Relaxed structures: Ag2ZnGeSe4

In Ag2ZnGeSe4, a fraction x of the Ag atoms was replaced by Au. Every composition used one cell of 8 atoms with 2 of these sites, and the atoms and the lattice relaxed.

Ag2ZnGeSe4 (I-4), relaxed in LDA (GPAW):
{"group": "I-4", "cell": {"a": 5.826, "c": 11.006}, "sites": [["Ag", "2a", 0, 0, 0], ["Ag", "2d", 0, 0.5, 0.75], ["Ge", "2c", 0, 0.5, 0.25], ["Se", "8g", 0.2254, 0.2538, 0.3751], ["Zn", "2b", 0, 0, 0.5]]}

Ag2ZnGeSe4 (I-4), relaxed in MS2 (GPAW):
{"group": "I-4", "cell": {"a": 5.968, "c": 11.035}, "sites": [["Ag", "2a", 0, 0, 0], ["Ag", "2d", 0, 0.5, 0.75], ["Ge", "2c", 0, 0.5, 0.25], ["Se", "8g", 0.2194, 0.257, 0.3741], ["Zn", "2b", 0, 0, 0.5]]}

Ag2ZnGeSe4 (I-4), relaxed in MS0 (VASP):
{"group": "I-4", "cell": {"a": 5.966, "c": 11.155}, "sites": [["Ag", "2a", 0, 0, 0], ["Ag", "2d", 0, 0.5, 0.75], ["Ge", "2c", 0, 0.5, 0.25], ["Se", "8g", 0.2205, 0.2576, 0.3738], ["Zn", "2b", 0, 0, 0.5]]}

Ag2ZnGeSe4 (I-4), relaxed in N12-SX (VASP):
{"group": "I-4", "cell": {"a": 5.989, "c": 11.148}, "sites": [["Ag", "2a", 0, 0, 0], ["Ag", "2d", 0, 0.5, 0.75], ["Ge", "2c", 0, 0.5, 0.25], ["Se", "8g", 0.2173, 0.2588, 0.3731], ["Zn", "2b", 0, 0, 0.5]]}

AgAuZnGeSe4 (I-4), relaxed in PBEsol (our DFT code):
{"group": "I-4", "cell": {"a": 5.878, "c": 11.167}, "sites": [["Ag", "2d", 0, 0.5, 0.75], ["Au", "2a", 0, 0, 0], ["Ge", "2c", 0, 0.5, 0.25], ["Se", "8g", 0.2274, 0.2558, 0.3753], ["Zn", "2b", 0, 0, 0.5]]}

AgAuZnGeSe4 (I-4), relaxed in LDA (GPAW):
{"group": "I-4", "cell": {"a": 5.81, "c": 11.084}, "sites": [["Ag", "2d", 0, 0.5, 0.75], ["Au", "2a", 0, 0, 0], ["Ge", "2c", 0, 0.5, 0.25], ["Se", "8g", 0.2274, 0.2532, 0.3753], ["Zn", "2b", 0, 0, 0.5]]}

AgAuZnGeSe4 (I-4), relaxed in MS2 (GPAW):
{"group": "I-4", "cell": {"a": 5.929, "c": 11.104}, "sites": [["Ag", "2d", 0, 0.5, 0.75], ["Au", "2a", 0, 0, 0], ["Ge", "2c", 0, 0.5, 0.25], ["Se", "8g", 0.2233, 0.258, 0.3751], ["Zn", "2b", 0, 0, 0.5]]}

AgAuZnGeSe4 (I-4), relaxed in MS0 (VASP):
{"group": "I-4", "cell": {"a": 5.915, "c": 11.208}, "sites": [["Ag", "2d", 0, 0.5, 0.75], ["Au", "2a", 0, 0, 0], ["Ge", "2c", 0, 0.5, 0.25], ["Se", "8g", 0.2268, 0.26, 0.3757], ["Zn", "2b", 0, 0, 0.5]]}

AgAuZnGeSe4 (I-4), relaxed in N12-SX (VASP):
{"group": "I-4", "cell": {"a": 5.955, "c": 11.193}, "sites": [["Ag", "2d", 0, 0.5, 0.75], ["Au", "2a", 0, 0, 0], ["Ge", "2c", 0, 0.5, 0.25], ["Se", "8g", 0.2214, 0.2601, 0.3741], ["Zn", "2b", 0, 0, 0.5]]}

AgAuZnGeSe4 (I-4), relaxed in HSE06 (VASP):
{"group": "I-4", "cell": {"a": 5.974, "c": 11.14}, "sites": [["Ag", "2d", 0, 0.5, 0.75], ["Au", "2a", 0, 0, 0], ["Ge", "2c", 0, 0.5, 0.25], ["Se", "8g", 0.2204, 0.2612, 0.3742], ["Zn", "2b", 0, 0, 0.5]]}

Au2ZnGeSe4 (I-4), unstable to distortion according to a learned potential, relaxed in PBEsol (our DFT code):
{"group": "I-4", "cell": {"a": 5.837, "c": 11.29}, "sites": [["Au", "2a", 0, 0, 0], ["Au", "2d", 0, 0.5, 0.75], ["Ge", "2c", 0, 0.5, 0.25], ["Se", "8g", 0.2312, 0.2532, 0.3746], ["Zn", "2b", 0, 0, 0.5]]}

Au2ZnGeSe4 (I-4), unstable to distortion according to a learned potential, relaxed in LDA (GPAW):
{"group": "I-4", "cell": {"a": 5.788, "c": 11.185}, "sites": [["Au", "2a", 0, 0, 0], ["Au", "2d", 0, 0.5, 0.75], ["Ge", "2c", 0, 0.5, 0.25], ["Se", "8g", 0.2297, 0.2519, 0.3752], ["Zn", "2b", 0, 0, 0.5]]}

Au2ZnGeSe4 (I-4), unstable to distortion according to a learned potential, relaxed in MS0 (VASP):
{"group": "I-4", "cell": {"a": 5.842, "c": 11.339}, "sites": [["Au", "2a", 0, 0, 0], ["Au", "2d", 0, 0.5, 0.75], ["Ge", "2c", 0, 0.5, 0.25], ["Se", "8g", 0.2336, 0.2548, 0.3739], ["Zn", "2b", 0, 0, 0.5]]}

Au2ZnGeSe4 (I-4), unstable to distortion according to a learned potential, relaxed in HSE06 (VASP):
{"group": "I-4", "cell": {"a": 5.894, "c": 11.301}, "sites": [["Au", "2a", 0, 0, 0], ["Au", "2d", 0, 0.5, 0.75], ["Ge", "2c", 0, 0.5, 0.25], ["Se", "8g", 0.2243, 0.2579, 0.3727], ["Zn", "2b", 0, 0, 0.5]]}
